Relaxed structures from a DFT study of Mg at the Σ11 (113)[1-10] symmetric tilt grain boundary in fcc Al

They can include metastable forms and reference structures, such as a clean host or a free molecule. Learned potentials proposed many of the starting structures, and made any amorphous part.

A periodic cell (153 Al and 1 Mg atoms), relaxed in r2SCAN with the first 21 atoms held:
154
Lattice="9.8863 4.6841 0 0 9.3683 0 0 0 26.8784" pbc="T T T"
Al 2.118 2.366 0
Al 4.943 2.366 0
Al 0.706 7.05 0
Al 3.531 7.05 0
Al 6.355 7.05 0
Al 9.18 7.05 0
Al 7.768 11.734 0
Al 2.118 4.904 1.335
Al 4.943 4.904 1.335
Al 7.768 4.904 1.335
Al 0.706 9.588 1.335
Al 3.531 9.588 1.335
Al 6.355 9.588 1.335
Al 9.18 9.588 1.335
Al 2.118 4.904 25.543
Al 4.943 4.904 25.543
Al 7.768 4.904 25.543
Al 0.706 9.588 25.543
Al 3.531 9.588 25.543
Al 6.355 9.588 25.543
Al 9.18 9.588 25.543
Al 0.706 2.769 2.463
Al 3.532 2.769 2.464
Al 2.118 7.454 2.464
Al 4.943 7.455 2.464
Al 7.769 7.453 2.463
Al 6.357 12.138 2.462
Al 9.18 12.138 2.464
Al 0.704 5.33 3.714
Al 3.53 5.331 3.713
Al 6.355 5.329 3.712
Al 9.18 5.33 3.712
Al 2.117 10.013 3.712
Al 4.943 10.015 3.713
Al 7.767 10.015 3.713
Al 2.119 3.194 4.893
Al 4.944 3.196 4.894
Al 0.706 7.879 4.892
Al 3.53 7.879 4.892
Al 6.356 7.88 4.892
Al 9.18 7.88 4.893
Al 7.769 12.563 4.891
Al 0.706 1.063 6.116
Al 2.118 5.749 6.12
Al 4.944 5.749 6.118
Al 7.767 5.748 6.118
Al 3.532 10.433 6.119
Al 6.358 10.434 6.118
Al 9.181 10.432 6.119
Al 0.705 3.617 7.305
Al 3.53 3.616 7.304
Al 6.355 3.616 7.303
Al 2.116 8.299 7.305
Al 4.943 8.3 7.304
Al 7.766 8.302 7.306
Al 9.178 12.982 7.303
Al 2.119 1.483 8.526
Al 0.705 6.166 8.532
Al 3.529 6.166 8.532
Al 6.354 6.17 8.532
Al 9.174 6.167 8.527
Al 4.947 10.853 8.526
Al 7.767 10.854 8.531
Al 2.12 4.029 9.719
Al 4.946 4.037 9.711
Al 7.767 4.035 9.714
Al 0.701 8.713 9.71
Al 3.534 8.714 9.71
Al 6.354 8.721 9.714
Al 9.176 8.722 9.712
Al 0.693 1.902 10.939
Al 3.544 1.905 10.938
Al 2.118 6.583 10.96
Al 4.943 6.599 10.966
Al 7.76 6.597 10.96
Al 6.362 11.283 10.959
Al 9.178 11.282 10.966
Al 0.685 4.469 12.097
Al 3.545 4.47 12.092
Al 6.365 4.468 12.099
Al 9.182 4.467 12.103
Al 2.116 9.102 12.085
Al 4.933 9.153 12.105
Al 7.751 9.153 12.101
Mg 2.127 2.289 13.436
Al 0.715 6.995 13.437
Al 3.542 6.994 13.434
Al 6.348 7.005 13.435
Al 9.135 7.017 13.437
Al 5.006 11.702 13.434
Al 7.793 11.691 13.434
Al 0.706 4.473 14.782
Al 3.57 4.474 14.778
Al 6.389 4.474 14.772
Al 9.208 4.473 14.77
Al 2.139 9.108 14.792
Al 4.958 9.157 14.77
Al 7.777 9.156 14.775
Al 0.708 1.91 15.936
Al 3.558 1.911 15.932
Al 2.134 6.59 15.913
Al 4.959 6.606 15.907
Al 7.775 6.606 15.912
Al 6.377 11.292 15.911
Al 9.195 11.291 15.907
Al 2.135 4.036 17.158
Al 4.965 4.044 17.162
Al 7.787 4.043 17.16
Al 0.72 8.721 17.166
Al 3.553 8.718 17.167
Al 6.371 8.726 17.163
Al 9.193 8.727 17.166
Al 2.13 1.489 18.347
Al 0.72 6.173 18.343
Al 3.545 6.173 18.344
Al 6.369 6.178 18.343
Al 9.189 6.175 18.347
Al 4.962 10.857 18.348
Al 7.782 10.861 18.343
Al 0.716 3.619 19.57
Al 3.541 3.62 19.571
Al 6.367 3.619 19.571
Al 2.13 8.302 19.57
Al 4.955 8.303 19.572
Al 7.776 8.304 19.571
Al 9.19 12.986 19.571
Al 0.713 1.067 20.758
Al 2.129 5.749 20.757
Al 4.951 5.75 20.758
Al 7.774 5.752 20.758
Al 3.542 10.434 20.759
Al 6.366 10.434 20.759
Al 9.188 10.434 20.757
Al 2.125 3.194 21.983
Al 4.948 3.193 21.984
Al 0.713 7.877 21.984
Al 3.538 7.877 21.984
Al 6.36 7.877 21.985
Al 9.184 7.877 21.984
Al 7.774 12.561 21.983
Al 0.709 5.328 23.161
Al 3.533 5.329 23.162
Al 6.357 5.33 23.163
Al 9.181 5.329 23.162
Al 2.123 10.013 23.162
Al 4.946 10.013 23.162
Al 7.77 10.012 23.162
Al 0.708 2.767 24.414
Al 3.534 2.768 24.415
Al 2.122 7.45 24.414
Al 4.946 7.451 24.414
Al 7.769 7.452 24.415
Al 6.357 12.135 24.415
Al 9.183 12.135 24.414

A periodic cell (153 Al and 1 Mg atoms), relaxed in r2SCAN with the first 21 atoms held:
154
Lattice="9.8863 4.6841 0 0 9.3683 0 0 0 26.8784" pbc="T T T"
Al 2.118 2.366 0
Al 4.943 2.366 0
Al 0.706 7.05 0
Al 3.531 7.05 0
Al 6.355 7.05 0
Al 9.18 7.05 0
Al 7.768 11.734 0
Al 2.118 4.904 1.335
Al 4.943 4.904 1.335
Al 7.768 4.904 1.335
Al 0.706 9.588 1.335
Al 3.531 9.588 1.335
Al 6.355 9.588 1.335
Al 9.18 9.588 1.335
Al 2.118 4.904 25.543
Al 4.943 4.904 25.543
Al 7.768 4.904 25.543
Al 0.706 9.588 25.543
Al 3.531 9.588 25.543
Al 6.355 9.588 25.543
Al 9.18 9.588 25.543
Al 0.706 2.768 2.462
Al 3.532 2.771 2.464
Al 2.118 7.454 2.463
Al 4.944 7.454 2.464
Al 7.766 7.454 2.463
Al 6.358 12.14 2.462
Al 9.18 12.138 2.462
Al 0.706 5.331 3.713
Al 3.53 5.33 3.713
Al 6.354 5.33 3.712
Al 9.178 5.33 3.712
Al 2.116 10.013 3.712
Al 4.944 10.015 3.714
Al 7.767 10.016 3.712
Al 2.12 3.194 4.888
Al 4.949 3.196 4.888
Al 0.706 7.878 4.893
Al 3.531 7.877 4.893
Al 6.355 7.88 4.895
Al 9.176 7.879 4.89
Al 7.769 12.565 4.893
Al 0.703 1.06 6.119
Al 2.122 5.746 6.125
Al 7.767 5.749 6.123
Al 4.947 5.751 6.119
Al 3.536 10.428 6.12
Al 6.357 10.433 6.123
Al 9.177 10.437 6.118
Al 0.69 3.609 7.29
Al 3.545 3.61 7.291
Al 6.36 3.615 7.308
Al 2.116 8.299 7.308
Al 4.945 8.304 7.312
Al 7.762 8.298 7.309
Al 9.176 12.987 7.311
Al 2.119 1.454 8.534
Al 0.691 6.19 8.532
Al 3.545 6.188 8.531
Al 6.362 6.17 8.54
Al 9.182 6.169 8.543
Al 4.941 10.851 8.543
Al 7.76 10.855 8.54
Mg 2.117 4.029 9.733
Al 4.974 4.033 9.726
Al 7.774 4.035 9.725
Al 0.703 8.716 9.73
Al 3.534 8.715 9.729
Al 6.348 8.717 9.726
Al 9.148 8.719 9.729
Al 0.69 1.889 10.997
Al 3.547 1.889 10.994
Al 2.118 6.612 10.994
Al 4.943 6.592 10.978
Al 7.762 6.591 10.981
Al 6.361 11.274 10.978
Al 9.18 11.275 10.977
Al 0.681 4.464 12.141
Al 3.549 4.466 12.14
Al 6.361 4.461 12.118
Al 9.173 4.453 12.114
Al 2.115 9.141 12.12
Al 4.942 9.136 12.115
Al 7.755 9.142 12.118
Al 6.369 6.998 13.448
Al 7.779 11.681 13.449
Al 2.128 2.315 13.451
Al 0.715 7.004 13.453
Al 3.547 7.005 13.454
Al 9.189 6.995 13.452
Al 4.958 11.679 13.453
Al 0.73 4.466 14.792
Al 3.554 4.465 14.793
Al 6.381 4.464 14.783
Al 9.204 4.465 14.782
Al 2.144 9.15 14.786
Al 7.79 9.149 14.784
Al 4.967 9.15 14.784
Al 0.722 1.918 15.914
Al 3.549 1.916 15.916
Al 2.135 6.604 15.918
Al 4.96 6.603 15.917
Al 7.784 6.603 15.916
Al 6.372 11.285 15.916
Al 9.195 11.286 15.915
Al 2.137 4.041 17.173
Al 4.963 4.04 17.17
Al 7.786 4.041 17.167
Al 0.724 8.725 17.166
Al 3.552 8.725 17.167
Al 6.375 8.726 17.167
Al 9.196 8.725 17.169
Al 2.134 1.491 18.345
Al 0.72 6.176 18.346
Al 3.546 6.176 18.346
Al 6.369 6.177 18.345
Al 9.192 6.175 18.345
Al 4.959 10.858 18.345
Al 7.781 10.86 18.346
Al 0.716 3.62 19.574
Al 3.543 3.619 19.575
Al 6.367 3.619 19.572
Al 2.13 8.302 19.571
Al 4.955 8.303 19.571
Al 7.778 8.304 19.573
Al 9.191 12.987 19.572
Al 0.715 1.065 20.758
Al 2.129 5.75 20.758
Al 4.953 5.75 20.758
Al 7.777 5.751 20.757
Al 3.542 10.433 20.758
Al 6.365 10.434 20.758
Al 9.189 10.434 20.759
Al 2.126 3.193 21.985
Al 4.95 3.193 21.985
Al 0.713 7.877 21.984
Al 3.538 7.878 21.983
Al 6.362 7.877 21.985
Al 9.186 7.877 21.986
Al 7.774 12.561 21.985
Al 0.709 5.328 23.162
Al 3.534 5.329 23.161
Al 6.359 5.328 23.162
Al 9.183 5.328 23.162
Al 2.122 10.012 23.163
Al 4.947 10.013 23.162
Al 7.771 10.012 23.163
Al 0.709 2.767 24.416
Al 3.534 2.767 24.415
Al 2.121 7.451 24.414
Al 4.946 7.451 24.413
Al 7.771 7.45 24.415
Al 6.358 12.135 24.415
Al 9.183 12.135 24.416

A periodic cell (153 Al and 1 Mg atoms), relaxed in r2SCAN with the first 21 atoms held:
154
Lattice="9.8863 4.6841 0 0 9.3683 0 0 0 26.8784" pbc="T T T"
Al 2.118 2.366 0
Al 4.943 2.366 0
Al 0.706 7.05 0
Al 3.531 7.05 0
Al 6.355 7.05 0
Al 9.18 7.05 0
Al 7.768 11.734 0
Al 2.118 4.904 1.335
Al 4.943 4.904 1.335
Al 7.768 4.904 1.335
Al 0.706 9.588 1.335
Al 3.531 9.588 1.335
Al 6.355 9.588 1.335
Al 9.18 9.588 1.335
Al 2.118 4.904 25.543
Al 4.943 4.904 25.543
Al 7.768 4.904 25.543
Al 0.706 9.588 25.543
Al 3.531 9.588 25.543
Al 6.355 9.588 25.543
Al 9.18 9.588 25.543
Al 0.707 2.769 2.462
Al 3.53 2.769 2.463
Al 2.119 7.454 2.464
Al 4.944 7.454 2.463
Al 7.769 7.453 2.462
Al 6.356 12.139 2.463
Al 9.181 12.14 2.465
Al 0.706 5.331 3.714
Al 3.53 5.33 3.713
Al 6.356 5.331 3.714
Al 9.18 5.33 3.711
Al 2.117 10.015 3.712
Al 4.941 10.015 3.713
Al 7.768 10.016 3.713
Al 2.119 3.196 4.89
Al 4.944 3.198 4.893
Al 0.706 7.881 4.89
Al 3.53 7.882 4.893
Al 6.355 7.881 4.891
Al 9.18 7.88 4.891
Al 7.769 12.567 4.891
Al 0.707 1.066 6.118
Al 2.12 5.753 6.12
Al 4.944 5.752 6.119
Al 7.769 5.751 6.117
Al 3.53 10.435 6.12
Al 6.356 10.435 6.119
Al 9.18 10.436 6.118
Al 0.702 3.617 7.303
Al 3.531 3.618 7.304
Al 6.356 3.618 7.303
Al 2.118 8.301 7.305
Al 4.939 8.3 7.305
Al 7.764 8.302 7.301
Al 9.179 12.987 7.3
Al 2.115 1.485 8.533
Al 0.702 6.174 8.527
Al 3.533 6.168 8.541
Al 6.357 6.173 8.529
Al 9.18 6.171 8.53
Al 4.945 10.854 8.533
Al 7.764 10.856 8.529
Al 2.107 4.035 9.71
Al 4.953 4.037 9.711
Al 7.777 4.037 9.702
Al 0.705 8.724 9.714
Al 3.529 8.721 9.715
Al 6.354 8.725 9.713
Al 9.169 8.719 9.703
Al 0.712 1.915 10.97
Al 3.53 1.892 10.958
Al 2.1 6.617 10.96
Al 4.959 6.615 10.959
Al 7.78 6.601 10.96
Al 6.347 11.283 10.97
Al 9.166 11.287 10.96
Al 0.645 4.464 12.086
Al 6.407 4.462 12.084
Al 9.192 4.464 12.099
Al 2.114 9.148 12.105
Al 4.941 9.146 12.102
Al 7.748 9.146 12.099
Mg 3.525 4.471 12.163
Al 0.721 6.994 13.434
Al 6.365 6.996 13.434
Al 9.185 6.997 13.436
Al 7.785 11.681 13.435
Al 2.12 2.279 13.461
Al 3.542 7.055 13.467
Al 4.962 11.653 13.458
Al 0.753 4.459 14.755
Al 6.356 4.462 14.757
Al 9.198 4.461 14.77
Al 2.135 9.146 14.781
Al 4.972 9.147 14.78
Al 7.797 9.145 14.769
Al 3.552 4.45 14.878
Al 0.719 1.92 15.908
Al 3.546 1.896 15.935
Al 2.128 6.603 15.922
Al 4.968 6.604 15.92
Al 7.783 6.596 15.901
Al 6.377 11.286 15.91
Al 9.201 11.278 15.902
Al 2.122 4.034 17.183
Al 4.975 4.034 17.184
Al 7.789 4.039 17.153
Al 0.721 8.724 17.162
Al 3.551 8.719 17.169
Al 6.378 8.725 17.163
Al 9.198 8.725 17.152
Al 2.128 1.486 18.348
Al 0.717 6.174 18.345
Al 6.371 6.176 18.346
Al 9.191 6.176 18.341
Al 4.963 10.854 18.348
Al 7.784 10.859 18.342
Al 3.544 6.173 18.352
Al 0.71 3.617 19.575
Al 3.542 3.616 19.574
Al 6.373 3.615 19.577
Al 2.129 8.301 19.572
Al 4.956 8.301 19.573
Al 7.78 8.304 19.568
Al 9.191 12.986 19.567
Al 0.713 1.064 20.759
Al 2.127 5.748 20.758
Al 4.954 5.75 20.758
Al 7.778 5.75 20.757
Al 3.542 10.433 20.757
Al 6.367 10.431 20.758
Al 9.187 10.433 20.759
Al 2.124 3.192 21.985
Al 4.951 3.192 21.986
Al 0.712 7.875 21.984
Al 3.538 7.875 21.985
Al 6.362 7.876 21.983
Al 9.184 7.878 21.987
Al 7.776 12.56 21.986
Al 0.707 5.328 23.163
Al 3.535 5.329 23.161
Al 6.358 5.327 23.162
Al 9.183 5.329 23.162
Al 2.121 10.011 23.163
Al 4.948 10.012 23.162
Al 7.769 10.012 23.162
Al 0.708 2.767 24.415
Al 3.534 2.767 24.417
Al 2.121 7.45 24.415
Al 4.946 7.451 24.414
Al 7.77 7.451 24.415
Al 6.359 12.136 24.414
Al 9.183 12.134 24.416

A periodic cell (153 Al and 1 Mg atoms), relaxed in r2SCAN with the first 21 atoms held:
154
Lattice="9.8863 4.6841 0 0 9.3683 0 0 0 26.8784" pbc="T T T"
Al 2.118 2.366 0
Al 4.943 2.366 0
Al 0.706 7.05 0
Al 3.531 7.05 0
Al 6.355 7.05 0
Al 9.18 7.05 0
Al 7.768 11.734 0
Al 2.118 4.904 1.335
Al 4.943 4.904 1.335
Al 7.768 4.904 1.335
Al 0.706 9.588 1.335
Al 3.531 9.588 1.335
Al 6.355 9.588 1.335
Al 9.18 9.588 1.335
Al 2.118 4.904 25.543
Al 4.943 4.904 25.543
Al 7.768 4.904 25.543
Al 0.706 9.588 25.543
Al 3.531 9.588 25.543
Al 6.355 9.588 25.543
Al 9.18 9.588 25.543
Al 0.708 2.769 2.465
Al 3.533 2.77 2.465
Al 2.119 7.454 2.464
Al 4.944 7.454 2.465
Al 7.768 7.454 2.464
Al 6.357 12.138 2.462
Al 9.18 12.138 2.464
Al 0.704 5.332 3.713
Al 3.53 5.331 3.713
Al 6.354 5.329 3.712
Al 9.18 5.329 3.712
Al 2.119 10.015 3.713
Al 4.945 10.016 3.712
Al 7.768 10.015 3.712
Al 2.12 3.196 4.893
Al 4.944 3.196 4.892
Al 0.706 7.88 4.893
Al 3.533 7.881 4.894
Al 6.356 7.881 4.892
Al 9.181 7.882 4.893
Al 7.768 12.564 4.893
Al 0.709 1.064 6.116
Al 2.119 5.748 6.12
Al 4.944 5.75 6.121
Al 7.766 5.748 6.117
Al 3.536 10.433 6.117
Al 6.357 10.434 6.119
Al 9.182 10.433 6.12
Al 0.708 3.615 7.308
Al 3.532 3.617 7.305
Al 6.354 3.614 7.308
Al 2.122 8.298 7.309
Al 4.944 8.3 7.307
Al 7.765 8.303 7.304
Al 9.177 12.982 7.308
Al 2.134 1.482 8.521
Al 0.705 6.17 8.533
Al 3.534 6.172 8.536
Al 6.351 6.165 8.533
Al 9.168 6.165 8.52
Al 4.95 10.85 8.531
Al 7.765 10.855 8.536
Al 4.947 4.033 9.719
Al 7.768 4.034 9.722
Al 2.13 4.053 9.711
Al 0.707 8.699 9.72
Al 3.532 8.718 9.723
Al 6.353 8.719 9.72
Al 9.17 8.738 9.715
Mg 0.708 1.916 10.986
Al 3.568 1.903 10.972
Al 2.123 6.591 10.968
Al 4.936 6.589 10.973
Al 7.733 6.59 10.975
Al 6.364 11.275 10.972
Al 9.176 11.278 10.97
Al 9.158 4.429 12.126
Al 0.702 4.502 12.128
Al 3.523 4.453 12.107
Al 6.341 4.453 12.11
Al 2.135 9.109 12.125
Al 4.953 9.135 12.11
Al 7.771 9.138 12.109
Al 3.542 6.99 13.446
Al 6.358 6.997 13.448
Al 4.964 11.681 13.447
Al 7.78 11.676 13.445
Al 2.142 2.321 13.476
Al 0.718 6.998 13.454
Al 9.179 7.005 13.478
Al 0.729 4.468 14.796
Al 3.553 4.463 14.778
Al 6.38 4.464 14.777
Al 9.204 4.461 14.791
Al 2.14 9.141 14.793
Al 4.965 9.146 14.779
Al 7.79 9.146 14.78
Al 0.72 1.914 15.921
Al 3.551 1.913 15.916
Al 2.138 6.598 15.918
Al 4.961 6.6 15.914
Al 7.781 6.598 15.916
Al 6.371 11.283 15.913
Al 9.195 11.284 15.915
Al 2.139 4.038 17.171
Al 4.962 4.039 17.164
Al 7.783 4.038 17.166
Al 0.725 8.721 17.172
Al 3.552 8.721 17.168
Al 6.372 8.723 17.164
Al 9.196 8.722 17.17
Al 2.133 1.489 18.348
Al 0.721 6.173 18.347
Al 3.545 6.173 18.346
Al 6.367 6.175 18.345
Al 9.191 6.174 18.346
Al 4.958 10.857 18.346
Al 7.78 10.857 18.344
Al 0.717 3.617 19.572
Al 3.541 3.617 19.572
Al 6.365 3.619 19.571
Al 2.131 8.3 19.572
Al 4.954 8.302 19.572
Al 7.777 8.301 19.573
Al 9.19 12.984 19.572
Al 0.717 1.065 20.758
Al 2.129 5.748 20.757
Al 4.951 5.749 20.758
Al 7.776 5.749 20.758
Al 3.541 10.434 20.759
Al 6.364 10.433 20.758
Al 9.189 10.432 20.758
Al 2.126 3.193 21.985
Al 4.949 3.192 21.985
Al 0.713 7.875 21.984
Al 3.538 7.875 21.983
Al 6.361 7.876 21.985
Al 9.186 7.877 21.985
Al 7.774 12.56 21.985
Al 0.709 5.328 23.161
Al 3.533 5.327 23.161
Al 6.357 5.328 23.163
Al 9.183 5.328 23.162
Al 2.122 10.013 23.162
Al 4.947 10.012 23.163
Al 7.771 10.011 23.162
Al 0.709 2.767 24.414
Al 3.534 2.767 24.415
Al 2.121 7.451 24.415
Al 4.946 7.45 24.415
Al 7.771 7.45 24.415
Al 6.359 12.135 24.416
Al 9.183 12.135 24.416

A slab (153 Al and 1 Mg atoms), relaxed in r2SCAN with the first 21 atoms held:
154
Lattice="9.8863 4.6841 0 0 9.3683 0 0 0 38.39" pbc="T T F"
Al 2.116 4.889 18.475
Al 4.94 4.889 18.475
Al 7.765 4.889 18.475
Al 0.703 9.573 18.475
Al 3.528 9.573 18.475
Al 6.353 9.573 18.475
Al 9.177 9.573 18.475
Al 2.116 2.359 19.804
Al 4.94 2.359 19.804
Al 0.704 7.043 19.804
Al 3.528 7.043 19.804
Al 6.353 7.043 19.804
Al 9.177 7.043 19.804
Al 7.765 11.727 19.804
Al 2.116 4.893 21.148
Al 4.94 4.893 21.148
Al 7.765 4.893 21.148
Al 0.703 9.577 21.148
Al 3.528 9.577 21.148
Al 6.353 9.577 21.148
Al 9.177 9.577 21.148
Mg 2.118 2.225 6.208
Al 0.717 6.956 6.479
Al 3.519 6.956 6.479
Al 6.317 6.979 6.485
Al 9.093 6.989 6.476
Al 5.029 11.67 6.476
Al 7.805 11.665 6.482
Al 0.69 4.416 7.564
Al 3.549 4.416 7.565
Al 6.391 4.442 7.575
Al 9.206 4.431 7.556
Al 2.119 9.059 7.629
Al 4.916 9.114 7.555
Al 7.734 9.126 7.574
Al 0.711 1.874 8.843
Al 3.522 1.871 8.842
Al 2.118 6.554 8.889
Al 4.941 6.561 8.878
Al 7.769 6.569 8.877
Al 9.182 11.247 8.878
Al 6.354 11.254 8.879
Al 2.127 4.017 10.008
Al 4.95 4.031 10.025
Al 7.774 4.032 10.026
Al 0.702 8.711 10.04
Al 3.548 8.71 10.039
Al 6.361 8.714 10.026
Al 9.187 8.715 10.025
Al 2.122 1.474 11.266
Al 0.712 6.158 11.279
Al 3.532 6.158 11.277
Al 6.357 6.159 11.276
Al 9.188 6.164 11.263
Al 4.942 10.849 11.265
Al 7.774 10.844 11.277
Al 0.709 3.611 12.46
Al 3.531 3.611 12.461
Al 6.355 3.612 12.466
Al 2.12 8.296 12.469
Al 4.946 8.298 12.468
Al 7.772 8.294 12.463
Al 9.18 12.982 12.469
Al 0.705 1.051 13.684
Al 2.118 5.731 13.685
Al 4.942 5.732 13.686
Al 7.767 5.733 13.685
Al 3.53 10.42 13.682
Al 6.354 10.416 13.685
Al 9.178 10.416 13.685
Al 2.113 3.172 14.892
Al 4.937 3.174 14.891
Al 0.701 7.858 14.895
Al 3.526 7.858 14.894
Al 6.351 7.856 14.895
Al 9.176 7.858 14.893
Al 7.762 12.541 14.895
Al 0.7 5.309 16.089
Al 3.525 5.31 16.089
Al 6.35 5.308 16.089
Al 9.175 5.309 16.088
Al 2.113 9.992 16.086
Al 4.936 9.993 16.089
Al 7.761 9.993 16.087
Al 0.701 2.753 17.331
Al 3.526 2.753 17.33
Al 2.113 7.438 17.332
Al 4.939 7.436 17.33
Al 7.763 7.437 17.329
Al 6.349 12.122 17.329
Al 9.174 12.122 17.33
Al 0.706 2.756 22.277
Al 3.53 2.756 22.276
Al 2.118 7.44 22.276
Al 4.942 7.44 22.276
Al 7.767 7.44 22.278
Al 6.355 12.124 22.277
Al 9.179 12.124 22.277
Al 0.706 5.319 23.537
Al 3.531 5.319 23.537
Al 6.356 5.319 23.537
Al 9.18 5.319 23.537
Al 2.118 10.003 23.537
Al 4.944 10.003 23.537
Al 7.768 10.003 23.537
Al 2.127 3.189 24.704
Al 4.951 3.189 24.704
Al 0.714 7.873 24.704
Al 3.539 7.873 24.704
Al 6.363 7.873 24.704
Al 9.188 7.874 24.705
Al 7.776 12.557 24.705
Al 0.72 1.073 25.956
Al 2.132 5.758 25.955
Al 4.957 5.757 25.955
Al 7.781 5.757 25.955
Al 3.545 10.441 25.955
Al 6.37 10.441 25.955
Al 9.194 10.442 25.956
Al 0.724 3.622 27.128
Al 3.549 3.622 27.128
Al 6.374 3.622 27.128
Al 2.136 8.306 27.128
Al 4.961 8.306 27.128
Al 7.785 8.306 27.128
Al 9.198 12.99 27.128
Al 2.144 1.493 28.391
Al 0.732 6.177 28.391
Al 3.557 6.177 28.391
Al 6.381 6.177 28.392
Al 9.206 6.176 28.391
Al 4.969 10.861 28.391
Al 7.794 10.861 28.392
Al 2.141 4.025 29.53
Al 4.966 4.026 29.53
Al 7.791 4.026 29.531
Al 0.729 8.71 29.53
Al 3.554 8.71 29.531
Al 6.378 8.71 29.532
Al 9.202 8.71 29.53
Al 0.731 1.884 30.855
Al 3.556 1.884 30.855
Al 2.143 6.568 30.855
Al 4.968 6.568 30.855
Al 7.793 6.568 30.856
Al 6.381 11.252 30.856
Al 9.205 11.252 30.855
Al 0.732 4.426 31.928
Al 3.558 4.426 31.928
Al 6.382 4.426 31.929
Al 9.206 4.426 31.929
Al 2.145 9.109 31.928
Al 4.97 9.111 31.93
Al 7.795 9.11 31.93

A slab (154 Al and 1 Mg atoms), relaxed in r2SCAN with the first 21 atoms held:
155
Lattice="9.8863 4.6841 0 0 9.3683 0 0 0 38.39" pbc="T T F"
Al 2.116 4.889 18.475
Al 4.94 4.889 18.475
Al 7.765 4.889 18.475
Al 0.703 9.573 18.475
Al 3.528 9.573 18.475
Al 6.353 9.573 18.475
Al 9.177 9.573 18.475
Al 2.116 2.359 19.804
Al 4.94 2.359 19.804
Al 0.704 7.043 19.804
Al 3.528 7.043 19.804
Al 6.353 7.043 19.804
Al 9.177 7.043 19.804
Al 7.765 11.727 19.804
Al 2.116 4.893 21.148
Al 4.94 4.893 21.148
Al 7.765 4.893 21.148
Al 0.703 9.577 21.148
Al 3.528 9.577 21.148
Al 6.353 9.577 21.148
Al 9.177 9.577 21.148
Al 2.119 2.277 6.488
Al 0.706 6.961 6.491
Al 3.53 6.961 6.491
Al 6.356 6.962 6.492
Al 9.182 6.96 6.488
Al 4.943 11.645 6.487
Al 7.768 11.643 6.489
Al 0.709 4.418 7.562
Al 3.533 4.419 7.56
Al 6.357 4.418 7.561
Al 9.182 4.419 7.561
Al 2.12 9.103 7.561
Al 4.945 9.104 7.56
Al 7.771 9.102 7.56
Al 0.707 1.876 8.883
Al 3.532 1.878 8.882
Al 2.119 6.561 8.884
Al 4.944 6.561 8.884
Al 7.769 6.562 8.883
Al 6.356 11.245 8.882
Al 9.181 11.245 8.883
Al 2.128 4.031 10.027
Al 4.952 4.031 10.026
Al 7.777 4.031 10.027
Al 0.715 8.716 10.026
Al 3.54 8.716 10.026
Al 6.365 8.716 10.025
Al 9.189 8.715 10.027
Al 2.122 1.478 11.279
Al 0.709 6.163 11.28
Al 3.535 6.162 11.28
Al 6.359 6.162 11.279
Al 9.184 6.162 11.279
Al 4.947 10.846 11.279
Al 7.771 10.845 11.279
Al 0.709 3.615 12.466
Al 3.533 3.615 12.466
Al 6.357 3.615 12.466
Al 2.121 8.299 12.466
Al 4.946 8.299 12.466
Al 7.771 8.298 12.466
Al 9.183 12.983 12.467
Al 0.705 1.05 13.688
Al 2.118 5.734 13.69
Al 4.942 5.735 13.689
Al 7.767 5.735 13.689
Al 3.53 10.419 13.689
Al 6.354 10.419 13.688
Al 9.178 10.419 13.689
Al 2.114 3.175 14.895
Al 4.939 3.174 14.895
Al 0.701 7.859 14.895
Al 3.526 7.859 14.895
Al 6.351 7.859 14.895
Al 9.175 7.859 14.894
Al 7.763 12.543 14.895
Al 0.7 5.31 16.091
Al 3.525 5.31 16.09
Al 6.349 5.31 16.091
Al 9.174 5.31 16.091
Al 2.112 9.993 16.091
Al 4.937 9.993 16.092
Al 7.762 9.994 16.092
Al 0.701 2.753 17.331
Al 3.526 2.753 17.33
Al 2.113 7.437 17.332
Al 4.939 7.437 17.332
Al 7.764 7.438 17.332
Al 6.35 12.122 17.333
Al 9.175 12.122 17.332
Al 0.704 2.755 22.277
Al 3.528 2.753 22.278
Al 2.116 7.438 22.279
Al 4.94 7.439 22.275
Al 7.766 7.439 22.273
Al 6.352 12.123 22.274
Al 9.179 12.123 22.274
Al 0.706 5.317 23.539
Al 3.53 5.317 23.538
Al 6.353 5.316 23.535
Al 9.18 5.316 23.535
Al 2.118 9.998 23.536
Al 4.943 10 23.536
Al 7.769 10 23.535
Al 2.124 3.186 24.705
Al 4.947 3.185 24.705
Al 0.713 7.868 24.71
Al 3.535 7.868 24.711
Al 6.359 7.87 24.702
Al 9.188 7.87 24.705
Al 7.774 12.552 24.701
Al 0.717 1.063 25.948
Al 7.776 5.751 25.944
Al 3.543 10.434 25.948
Al 6.37 10.435 25.943
Al 2.13 5.745 25.963
Al 4.953 5.752 25.953
Al 9.192 10.434 25.953
Al 0.72 3.618 27.13
Al 3.545 3.619 27.128
Al 6.371 3.618 27.118
Al 2.133 8.295 27.142
Al 4.953 8.297 27.13
Al 7.78 8.303 27.12
Al 9.199 12.982 27.129
Al 2.141 1.488 28.369
Al 0.729 6.17 28.413
Al 3.552 6.17 28.413
Al 6.375 6.178 28.384
Al 9.188 6.171 28.363
Al 4.979 10.854 28.362
Al 7.792 10.861 28.381
Al 4.976 4.029 29.521
Al 7.791 4.026 29.522
Al 6.371 8.711 29.522
Al 9.187 8.712 29.522
Al 2.138 4.019 29.561
Al 0.729 8.702 29.558
Al 3.548 8.703 29.56
Al 0.688 1.874 30.763
Al 3.591 1.873 30.763
Al 7.778 6.578 30.836
Al 6.389 11.261 30.834
Al 2.141 6.557 30.903
Al 4.972 6.582 30.869
Al 9.194 11.265 30.867
Al 0.663 4.424 31.941
Al 3.62 4.424 31.937
Al 6.411 4.435 31.917
Al 9.19 4.447 31.935
Al 4.979 9.132 31.935
Al 7.758 9.117 31.918
Al 2.142 9.126 31.99
Mg 2.142 2.33 33.206
